Crystal record: YPdZn4 (R3m)

YPdZn4 was built from YPdAu4 (R3m; itself a constructed crystal) by replacing Au by Zn.

How was it computed?
r2SCAN: meta-GGA DFT (our DFT code), gave the structure
HSE06: hybrid DFT (our DFT code), relaxed for itself
PBEsol: plane-wave DFT (our DFT code), relaxed for itself
MACE-MPA-0: machine-learned potential, relaxed for itself

Computing times, on virtual CPUs of a shared AMD EPYC server
Method | k-points | One run
r2SCAN (our DFT code) | 9×9×9 | 62 s on 1 CPU
PBEsol (our DFT code) | 9×9×9 | 47 s on 1 CPU
r2SCAN-L (VASP) | 9×9×9 | not given
r2SCAN+SOC (our DFT code) | 9×9×9 | 2.5 min on 1 CPU
HSE06 (our DFT code) | 7×7×7 | 68 s on 4 CPUs
MACE-MPA-0 | n/a | under 1 s on 1 CPU
One run is the wall time to compute the 6-atom cell from scratch, at fixed geometry with those k-points, plus any analysis of its bands, orbitals and charges, which differs between methods.

HSE06 tends to make a metal's bands too wide and its moments too large, so a GGA is often nearer to measurement. The density of states is a broadened average over interpolated bands, and can be 20% or more from the value at the Fermi level itself.

Where are the atoms?
The crystal is trigonal, R3m (No. 160, hexagonal axes), with a = 5.157 Å, c = 12.955 Å. Its sites are Y 3a (0, 0, 0.9996); Pd 3a (0, 0, 0.3715); Zn 3a (0, 0, 0.7517), 9b (0.1676, 0.3352, 0.2041).

What does the calculation predict?
Property | Method and value
Formation energy (eV/atom) | r2SCAN gives −0.410, HSE06 gives −0.450, PBEsol gives −0.397, MACE-MPA-0 gives −0.406
Volume per atom (Å³) | r2SCAN gives 16.57, HSE06 gives 17.04, PBEsol gives 16.23, MACE-MPA-0 gives 17.08
Density of states at E_F (states/eV per atom) | r2SCAN gives 0.49, HSE06 gives 0.47, PBEsol gives 0.52
Highest phonon at Γ (cm⁻¹) | r2SCAN gives 268, HSE06 gives 260, PBEsol gives 278, MACE-MPA-0 gives 251

It has no band gap in r2SCAN, and the states at the Fermi level are mainly Y d and Zn p. It has none in HSE06 either.

What is known of its stability?
At 0 K, r2SCAN finds no imaginary vibration at the zone centre, though PBEsol finds it unstable against strain.